Relaxed structures from a DFT study of Si on Ga's site in InGaZnO4 (P2/m)

They can include metastable forms and reference structures, such as a clean host or a free molecule. Learned potentials proposed many of the starting structures, and made any amorphous part.

A periodic cell (Ga23In24O96SiZn24, charge +1), relaxed in HSE06:
168
Lattice="-9.4983 3.2922 -8.6329 -2.0037 -9.8765 8.6329 -7.7547 6.5843 8.6329" pbc="T T T"
O -11.436 4.899 -5.443
O -8.628 3.295 -5.32
In -7.627 1.647 -4.321
In -10.48 -0.029 -4.227
In -10.481 3.319 -4.229
O -6.638 -0.001 -3.324
O -12.4 3.285 -3.295
O -9.539 -1.675 -3.175
O -9.548 1.646 -3.175
Zn -12.446 -0.02 -1.294
Zn -6.672 -0.019 -1.331
Zn -12.453 3.292 -1.296
Zn -6.681 3.286 -1.32
Zn -12.451 6.592 -1.326
Ga -15.326 8.234 -1.25
Ga -9.548 -1.662 -1.22
Ga -9.542 1.636 -1.217
Ga -3.785 1.611 -1.231
Ga -9.548 4.951 -1.224
O -10.459 -0.013 -1.061
O -10.471 -3.304 -1.028
O -4.677 -0.064 -0.99
O -10.459 3.292 -1.05
O -7.704 -1.651 -0.927
O -13.47 1.635 -0.938
O -7.691 1.628 -0.929
O -13.485 4.947 -0.923
O -9.555 -4.958 0.945
O -9.538 -1.653 0.928
O -9.532 1.629 0.91
O -3.803 1.628 0.934
O -9.54 4.941 0.911
O -15.334 4.963 0.922
O -15.298 8.231 0.936
O -12.544 -0.017 1.027
O -6.755 -0.021 1.041
O -12.557 3.289 1.026
O -6.782 3.287 1.028
O -12.554 6.592 1.035
O -12.551 -3.337 1.065
O -6.769 -3.287 1.055
O -1.173 -0.232 1.148
Ga -7.702 -4.933 1.246
O -3.542 -1.644 1.16
Ga -13.457 1.633 1.233
Ga -7.679 1.631 1.225
Ga -13.478 4.945 1.211
Zn -10.576 -6.609 1.326
Zn -10.565 -3.301 1.328
Zn -4.783 -3.261 1.33
Ga -13.45 -1.671 1.25
Ga -7.694 -1.649 1.252
Zn -10.565 -0.01 1.329
Zn -4.777 -0.03 1.332
Zn -10.562 3.287 1.283
Zn -16.335 6.616 1.327
Si -1.958 -1.643 1.55
O -7.699 -4.94 3.193
O -13.45 -1.648 3.195
O -7.708 -1.64 3.198
O -1.925 -1.645 3.22
O -13.456 1.626 3.18
O -7.692 1.633 3.167
O -13.483 4.937 3.152
O -7.687 4.94 3.153
O -13.458 8.251 3.182
O -10.603 -3.287 3.317
O -4.849 -3.274 3.325
O -10.616 -0.001 3.314
O -4.85 -0.014 3.328
O -16.354 3.285 3.319
O -10.607 3.282 3.265
O -4.841 3.288 3.31
O -16.382 6.583 3.314
O -10.606 6.6 3.266
In -12.516 3.28 4.242
In -9.624 4.942 4.242
In -12.516 6.596 4.241
In -6.751 -6.585 4.342
In -9.623 -4.933 4.31
In -3.88 -4.934 4.322
In -12.503 -3.286 4.307
In -6.761 -3.293 4.316
In -15.378 -1.648 4.325
In -9.631 -1.64 4.332
In -12.503 0.004 4.34
In -6.765 0.006 4.323
In -15.382 1.641 4.329
In -9.631 1.648 4.28
In -3.881 1.64 4.321
In -6.748 3.292 4.279
In -15.374 4.932 4.314
In -3.919 -1.646 4.391
O -8.661 -6.585 5.32
O -2.904 -6.589 5.319
O -14.398 -3.305 5.318
O -8.655 -3.289 5.326
O -2.901 -3.286 5.335
O -14.404 -0.002 5.332
O -8.668 0.024 5.331
O -14.384 3.286 5.32
O -8.651 3.294 5.251
O -11.593 4.939 5.319
O -5.803 -4.936 5.447
O -17.315 1.629 5.449
O -5.815 1.659 5.446
O -5.791 -8.261 5.455
O -11.545 -4.915 5.46
O -11.558 -1.64 5.451
O -5.833 -1.643 5.459
O -11.544 1.682 5.456
Zn -8.713 3.34 7.217
Ga -11.53 4.939 7.199
Zn -8.708 6.543 7.219
Zn -2.946 -6.619 7.314
Zn -8.692 -3.277 7.314
Zn -14.448 0.011 7.323
Zn -8.702 0.042 7.322
Zn -14.435 3.297 7.309
Ga -5.801 -4.951 7.397
Ga -11.556 -1.622 7.396
Ga -5.821 -1.646 7.409
Ga -17.32 1.637 7.394
Ga -11.546 1.686 7.401
Ga -5.834 1.658 7.392
O -9.743 4.942 7.506
O -6.696 -6.613 7.58
O -12.47 -3.275 7.601
O -6.712 -3.304 7.598
O -18.262 -0.002 7.634
O -12.456 0.037 7.584
O -6.726 0.006 7.593
O -6.767 3.305 7.623
O -3.956 -4.973 7.708
O -9.702 -4.935 7.707
O -15.486 -1.639 7.695
O -9.708 -1.617 7.707
O -15.476 1.661 7.713
O -12.438 3.361 7.652
O -3.933 -8.297 7.773
O -9.692 1.723 7.774
O -5.793 -4.949 9.559
O -11.546 -1.62 9.551
O -5.803 -1.639 9.557
O -11.561 1.666 9.573
O -8.793 -3.271 9.665
O -14.546 0.005 9.659
O -8.803 0.055 9.681
Ga -9.692 -4.932 9.843
O -8.929 3.529 9.782
Ga -3.974 -8.279 9.885
Zn -12.567 -3.278 9.912
Zn -6.812 -3.297 9.949
Ga -15.458 -1.637 9.862
Ga -9.699 -1.616 9.857
Ga -9.728 1.7 9.884
Zn -6.813 -6.59 9.953
Zn -12.573 0.013 9.957
Zn -6.823 0.008 9.962
O -9.696 -1.625 11.802
O -9.693 1.683 11.824
O -6.845 -3.297 11.94
O -12.617 0.011 11.947
In -8.75 -3.29 12.909
In -11.632 -1.64 12.912
In -8.757 -0.007 12.946
O -10.652 -3.286 13.886
O -7.825 -4.938 14.074

A periodic cell (Ga23In24O96SiZn24, charge +1), relaxed in DD-r2SCAN (24.7% exact exchange):
168
Lattice="-9.4467 3.2725 -8.5453 -1.9887 -9.8174 8.5453 -7.7065 6.545 8.5453" pbc="T T T"
O -11.371 4.868 -5.384
O -8.583 3.274 -5.264
In -7.585 1.637 -4.273
In -10.422 -0.028 -4.175
In -10.423 3.299 -4.177
O -6.602 0 -3.279
O -12.33 3.265 -3.251
O -9.485 -1.666 -3.131
O -9.494 1.636 -3.133
Zn -12.374 -0.02 -1.266
Zn -6.633 -0.018 -1.302
Zn -12.38 3.273 -1.268
Zn -6.642 3.267 -1.293
Zn -12.377 6.552 -1.297
Ga -9.495 -1.653 -1.194
Ga -9.489 1.627 -1.192
Ga -3.766 1.602 -1.205
Ga -9.494 4.922 -1.2
Ga -15.24 8.183 -1.222
O -10.411 -3.284 -1.006
O -4.652 -0.063 -0.967
O -10.399 -0.012 -1.041
O -10.398 3.273 -1.031
O -7.661 -1.642 -0.91
O -13.395 1.625 -0.924
O -7.649 1.619 -0.913
O -13.409 4.917 -0.908
O -9.498 -4.928 0.944
O -9.483 -1.642 0.926
O -9.476 1.621 0.911
O -3.779 1.618 0.934
O -15.243 4.931 0.923
O -9.483 4.911 0.911
O -15.209 8.181 0.937
O -6.731 -3.268 1.048
O -12.472 -0.017 1.02
O -6.717 -0.02 1.035
O -12.485 3.269 1.021
O -6.743 3.268 1.023
O -12.482 6.551 1.03
O -12.479 -3.317 1.059
O -3.522 -1.635 1.143
O -1.165 -0.229 1.134
Ga -7.656 -4.904 1.235
Ga -13.371 -1.662 1.239
Ga -7.649 -1.639 1.24
Ga -13.378 1.623 1.224
Ga -7.634 1.622 1.215
Ga -13.398 4.914 1.203
Zn -10.52 -6.568 1.309
Zn -10.506 -3.28 1.313
Zn -4.758 -3.239 1.313
Zn -10.506 -0.009 1.315
Zn -4.752 -0.033 1.316
Zn -10.503 3.268 1.271
Zn -16.245 6.574 1.311
Si -1.945 -1.634 1.53
O -7.647 1.623 3.14
O -13.404 4.907 3.126
O -7.642 4.91 3.128
O -7.653 -4.911 3.165
O -13.371 -1.637 3.168
O -7.663 -1.63 3.169
O -1.914 -1.635 3.191
O -13.377 1.616 3.154
O -10.545 3.263 3.238
O -10.544 6.56 3.239
O -13.379 8.202 3.154
O -10.541 -3.267 3.286
O -4.819 -3.253 3.292
O -10.554 -0.001 3.284
O -4.82 -0.016 3.296
O -16.257 3.264 3.29
O -4.812 3.269 3.28
O -16.288 6.543 3.284
In -9.574 1.639 4.244
In -12.442 3.261 4.208
In -6.708 3.273 4.243
In -9.568 4.912 4.211
In -12.442 6.556 4.207
In -6.71 -6.546 4.306
In -9.566 -4.904 4.272
In -3.856 -4.905 4.284
In -12.429 -3.267 4.27
In -6.721 -3.273 4.278
In -15.288 -1.639 4.29
In -9.574 -1.63 4.295
In -12.429 0.004 4.305
In -6.724 0.006 4.286
In -15.291 1.631 4.294
In -3.857 1.63 4.283
In -15.284 4.902 4.279
In -3.894 -1.637 4.354
O -8.599 3.273 5.211
O -8.61 -6.546 5.276
O -2.886 -6.549 5.276
O -14.313 -3.286 5.275
O -8.603 -3.27 5.282
O -2.884 -3.268 5.291
O -14.319 -0.003 5.29
O -8.616 0.024 5.287
O -14.298 3.266 5.278
O -11.525 4.909 5.28
O -5.756 -8.213 5.41
O -11.476 -4.885 5.414
O -5.768 -4.906 5.401
O -11.49 -1.631 5.406
O -5.799 -1.633 5.413
O -17.215 1.619 5.405
O -5.78 1.649 5.4
O -11.476 1.673 5.413
Ga -11.462 4.909 7.147
Zn -8.658 3.32 7.162
Zn -8.653 6.503 7.164
Zn -2.926 -6.58 7.254
Ga -5.767 -4.922 7.335
Zn -8.638 -3.257 7.254
Ga -11.488 -1.614 7.334
Ga -5.787 -1.637 7.346
Zn -14.36 0.01 7.265
Zn -8.648 0.042 7.262
Ga -17.219 1.627 7.333
Ga -5.799 1.647 7.329
Ga -11.478 1.676 7.341
Zn -14.347 3.276 7.252
O -9.684 4.912 7.439
O -6.655 -6.574 7.514
O -12.395 -3.256 7.534
O -6.671 -3.285 7.531
O -12.38 0.036 7.519
O -6.685 0.005 7.527
O -9.645 -4.906 7.634
O -3.932 -4.944 7.637
O -15.396 -1.63 7.624
O -9.65 -1.607 7.635
O -18.154 -0.003 7.57
O -15.385 1.65 7.641
O -12.363 3.34 7.588
O -6.724 3.284 7.558
O -3.909 -8.247 7.701
O -9.635 1.712 7.702
O -5.755 -4.919 9.47
O -11.474 -1.612 9.464
O -5.764 -1.631 9.469
O -11.488 1.656 9.486
O -8.739 -3.252 9.573
O -14.459 0.004 9.564
O -8.748 0.053 9.588
Ga -9.632 -4.902 9.747
O -8.872 3.504 9.681
Ga -3.944 -8.23 9.786
Zn -12.493 -3.26 9.813
Zn -6.771 -3.278 9.849
Ga -15.364 -1.628 9.765
Ga -9.637 -1.607 9.76
Ga -9.664 1.689 9.786
Zn -6.772 -6.551 9.852
Zn -12.498 0.013 9.856
Zn -6.781 0.005 9.861
O -9.635 -1.615 11.688
O -9.63 1.674 11.709
O -6.801 -3.278 11.825
O -12.54 0.01 11.83
In -8.696 -3.271 12.786
In -11.56 -1.631 12.788
In -8.701 -0.007 12.823
O -10.585 -3.266 13.758
O -7.776 -4.909 13.944

A periodic cell (Ga23In24O96SiZn24, charge +1), relaxed in r2SCAN:
168
Lattice="-9.5138 3.2959 -8.5977 -2.0024 -9.8877 8.5977 -7.7605 6.5918 8.5977" pbc="T T T"
O -11.452 4.902 -5.418
O -8.644 3.298 -5.304
In -7.639 1.648 -4.301
In -10.496 -0.028 -4.2
In -10.497 3.322 -4.202
O -6.649 0.001 -3.292
O -12.418 3.289 -3.263
O -9.551 -1.679 -3.147
O -9.559 1.647 -3.15
Zn -12.462 -0.021 -1.27
Zn -6.679 -0.019 -1.307
Zn -12.469 3.296 -1.272
Zn -6.689 3.29 -1.297
Zn -12.466 6.598 -1.301
Ga -9.564 -1.664 -1.198
Ga -9.557 1.638 -1.196
Ga -3.793 1.613 -1.208
Ga -9.562 4.957 -1.204
Ga -15.351 8.242 -1.224
O -10.491 -3.307 -1.007
O -4.688 -0.066 -0.965
O -10.478 -0.012 -1.043
O -10.477 3.296 -1.032
O -7.713 -1.653 -0.913
O -13.487 1.636 -0.926
O -7.7 1.63 -0.916
O -13.502 4.952 -0.912
O -9.568 -4.963 0.947
O -9.552 -1.654 0.93
O -9.546 1.631 0.914
O -3.808 1.629 0.937
O -9.553 4.946 0.915
O -15.355 4.966 0.925
O -15.32 8.24 0.939
O -6.772 -3.292 1.049
O -12.554 -0.017 1.021
O -6.758 -0.02 1.035
O -12.568 3.292 1.022
O -6.784 3.291 1.023
O -12.565 6.598 1.031
O -12.562 -3.341 1.061
O -3.545 -1.646 1.147
O -1.17 -0.234 1.138
Ga -7.708 -4.939 1.238
Ga -13.464 -1.674 1.244
Ga -7.701 -1.65 1.243
Ga -13.471 1.634 1.227
Ga -7.685 1.632 1.218
Ga -13.493 4.95 1.207
Zn -10.596 -6.615 1.313
Zn -10.58 -3.303 1.318
Zn -4.789 -3.259 1.317
Zn -10.579 -0.009 1.32
Zn -4.783 -0.036 1.32
Zn -10.577 3.291 1.275
Zn -16.362 6.62 1.315
Si -1.958 -1.646 1.54
O -13.5 4.942 3.142
O -7.696 4.945 3.143
O -7.707 -4.947 3.181
O -13.466 -1.648 3.185
O -7.717 -1.642 3.185
O -1.929 -1.647 3.212
O -13.472 1.627 3.171
O -7.7 1.634 3.156
O -10.619 3.286 3.25
O -13.474 8.261 3.17
O -10.615 -3.29 3.299
O -4.851 -3.276 3.304
O -10.629 -0.001 3.298
O -4.853 -0.016 3.309
O -16.372 3.287 3.304
O -4.845 3.292 3.294
O -16.403 6.589 3.297
O -10.618 6.607 3.251
In -12.53 3.284 4.233
In -9.636 4.947 4.236
In -12.53 6.603 4.232
In -6.758 -6.593 4.334
In -9.634 -4.939 4.297
In -3.883 -4.94 4.309
In -12.517 -3.29 4.296
In -6.767 -3.297 4.303
In -15.396 -1.651 4.318
In -9.641 -1.642 4.322
In -12.517 0.004 4.333
In -6.771 0.006 4.312
In -15.399 1.642 4.322
In -9.641 1.65 4.27
In -3.884 1.642 4.311
In -6.755 3.296 4.268
In -15.392 4.937 4.305
In -3.92 -1.648 4.38
O -8.659 3.297 5.247
O -8.672 -6.593 5.315
O -2.907 -6.597 5.315
O -14.414 -3.309 5.315
O -8.664 -3.293 5.321
O -2.905 -3.292 5.332
O -14.42 -0.003 5.331
O -8.677 0.024 5.326
O -14.399 3.29 5.318
O -11.606 4.944 5.313
O -5.796 -8.273 5.447
O -5.808 -4.94 5.437
O -11.571 -1.643 5.442
O -5.839 -1.645 5.449
O -17.336 1.629 5.442
O -11.556 1.686 5.449
O -5.821 1.661 5.437
O -11.556 -4.919 5.45
Zn -8.72 3.346 7.206
Ga -11.541 4.945 7.194
Zn -8.715 6.548 7.208
Zn -2.947 -6.628 7.302
Zn -8.699 -3.28 7.301
Zn -14.461 0.011 7.314
Zn -8.71 0.043 7.309
Zn -14.447 3.301 7.299
Ga -5.808 -4.957 7.383
Ga -11.57 -1.625 7.383
Ga -5.828 -1.649 7.394
Ga -17.342 1.639 7.384
Ga -11.559 1.688 7.39
Ga -5.843 1.658 7.379
O -9.749 4.948 7.484
O -6.707 -6.621 7.564
O -12.488 -3.279 7.587
O -6.723 -3.308 7.583
O -18.291 -0.002 7.625
O -12.473 0.037 7.57
O -6.737 0.004 7.578
O -6.781 3.307 7.613
O -12.454 3.367 7.644
O -3.932 -8.309 7.75
O -3.957 -4.98 7.687
O -9.709 -4.941 7.683
O -15.502 -1.642 7.673
O -9.715 -1.618 7.683
O -15.491 1.663 7.691
O -9.697 1.727 7.751
O -5.799 -4.955 9.526
O -11.557 -1.623 9.519
O -5.808 -1.643 9.526
O -11.571 1.668 9.541
O -8.794 -3.275 9.625
O -14.555 0.004 9.616
O -8.804 0.054 9.64
O -8.932 3.533 9.738
Ga -3.97 -8.29 9.844
Ga -9.697 -4.937 9.803
Ga -15.471 -1.64 9.82
Ga -9.704 -1.618 9.816
Ga -9.73 1.702 9.843
Zn -6.818 -6.598 9.909
Zn -12.58 -3.283 9.87
Zn -6.818 -3.302 9.906
Zn -12.585 0.013 9.913
Zn -6.828 0.005 9.919
O -9.702 -1.626 11.756
O -9.698 1.686 11.778
O -6.847 -3.301 11.891
O -12.629 0.011 11.895
In -8.756 -3.295 12.864
In -11.641 -1.643 12.866
In -8.762 -0.007 12.902
O -10.659 -3.289 13.846
O -7.831 -4.944 14.034
